Relaxed crystal structures

K2Sr(O2)2 (P63/mmc), relaxed in r2SCAN:
{"group": "P6_3/mmc", "cell": {"a": 4.379, "c": 13.393}, "sites": [["Sr", "2b", 0, 0, 0.25], ["K", "4f", "2/3", "1/3", 0.0588], ["O", "4f", "1/3", "2/3", 0.1934], ["O", "4e", 0, 0, 0.0557]]}

K2Sr(O2)2 (P-6m2), relaxed in r2SCAN:
{"group": "P-6m2", "cell": {"a": 4.158, "c": 8.687}, "sites": [["Sr", "1a", 0, 0, 0], ["K", "2i", "2/3", "1/3", 0.331], ["O", "2h", "1/3", "2/3", 0.0891], ["O", "2g", 0, 0, 0.4133]]}

SrCa2(O2)3 (P63/mmc), relaxed in r2SCAN:
{"group": "P6_3/mmc", "cell": {"a": 3.961, "c": 19.904}, "sites": [["Sr", "2c", "1/3", "2/3", 0.25], ["Ca", "4f", "2/3", "1/3", 0.0814], ["O", "4f", "2/3", "1/3", 0.2121], ["O", "4f", "1/3", "2/3", 0.1187], ["O", "4f", "1/3", "2/3", 0.044]]}

SrTh2O4(O2) (P63/mmc), relaxed in r2SCAN:
{"group": "P6_3/mmc", "cell": {"a": 3.992, "c": 19.669}, "sites": [["Sr", "2b", 0, 0, 0.25], ["Th", "4f", "1/3", "2/3", 0.0803], ["O", "4f", "2/3", "1/3", 0.0384], ["O", "4e", 0, 0, 0.1178], ["O", "4f", "1/3", "2/3", 0.2121]]}

SrTh2O4(O2) (P63/mmc), relaxed in r2SCAN:
{"group": "P6_3/mmc", "cell": {"a": 3.958, "c": 20.043}, "sites": [["Sr", "2d", "2/3", "1/3", 0.25], ["Th", "4f", "1/3", "2/3", 0.0794], ["O", "4f", "2/3", "1/3", 0.0379], ["O", "4e", 0, 0, 0.1172], ["O", "4f", "1/3", "2/3", 0.2127]]}
